Crystal record: Cs2Rb2Ag3AuS2Se2 (P1)

This crystal was derived from Cs2Cu2SSe (Amm2; itself a constructed crystal) by making a 1 + 1 superlattice of Cs and Rb (100) planes (on the ordered crystal's own axes), then replacing Cu by Ag, then replacing 25% of the Ag by Au in an ordered pattern.

Method
The geometry is from HSE06 (VASP, 450 eV cutoff). Values from r2SCAN (VASP) follow a separate relaxation.

Computing times, on virtual CPUs of a shared Intel Xeon server
Method | k-points | One run
HSE06 (VASP) | 2×2×2 | 5 min on 8 CPUs
r2SCAN (VASP) | 4×4×4 | 4.4 min on 6 CPUs
r2SCAN0 (VASP) | 2×2×2 | 3.2 min on 12 CPUs
One run is the wall time to compute the 12-atom cell from scratch, at fixed geometry with those k-points, plus any analysis of its bands, orbitals and charges, which differs between methods. Semilocal runs correct the energies, forces and stresses of HSE06 (VASP) for a coarse k-mesh, and a single run's time leaves them out.

The formation energy's elemental references include the S8 molecule. The HSE06 k-mesh is coarse, which can put its gap about 0.05 eV off.

Structure
data_Cs2Rb2Ag3AuS2Se2
_symmetry_space_group_name_H-M 'P1'
_symmetry_Int_Tables_number 1
_cell_length_a 7.796
_cell_length_b 7.799
_cell_length_c 8.197
_cell_angle_alpha 101.21
_cell_angle_beta 104.53
_cell_angle_gamma 93.79
loop_
_atom_site_label
_atom_site_fract_x
_atom_site_fract_y
_atom_site_fract_z
S1 0.4903 0.029 0.0369
S2 0.9841 0.5302 0.0301
Au1 0.4371 0.2031 0.2796
Ag1 0.938 0.7034 0.2833
Ag2 0.6877 0.9508 0.2758
Ag3 0.1817 0.4508 0.266
Se1 0.8841 0.8876 0.5426
Se2 0.3802 0.3861 0.5332
Rb1 0.0321 0.9614 0.9828
Rb2 0.5301 0.4576 0.9806
Cs1 0.8997 0.3929 0.5922
Cs2 0.4041 0.8963 0.5932

Properties
Band gap (eV): HSE06 gives 2.71, r2SCAN gives 2.05
Formation energy (eV/atom): HSE06 gives −0.787, r2SCAN gives −0.824
Volume per atom (Å³): HSE06 gives 39.14, r2SCAN gives 37.17

In HSE06 the gap is nearly direct in this ordered cell. r2SCAN0 typically makes a semiconductor's gap 0.7 eV too wide. The hybrid r2SCAN0 in the program VASP disagrees on the band gap, giving 3.57 eV.

Stability
At 0 K, the machine-learned potential PET-MAD-S 1.6 finds no imaginary vibration at the zone centre. Its HSE06 energy of mixing from CsRbAg2SSe and CsRbAu2SSe in the Amm2 structure is −6 meV/atom.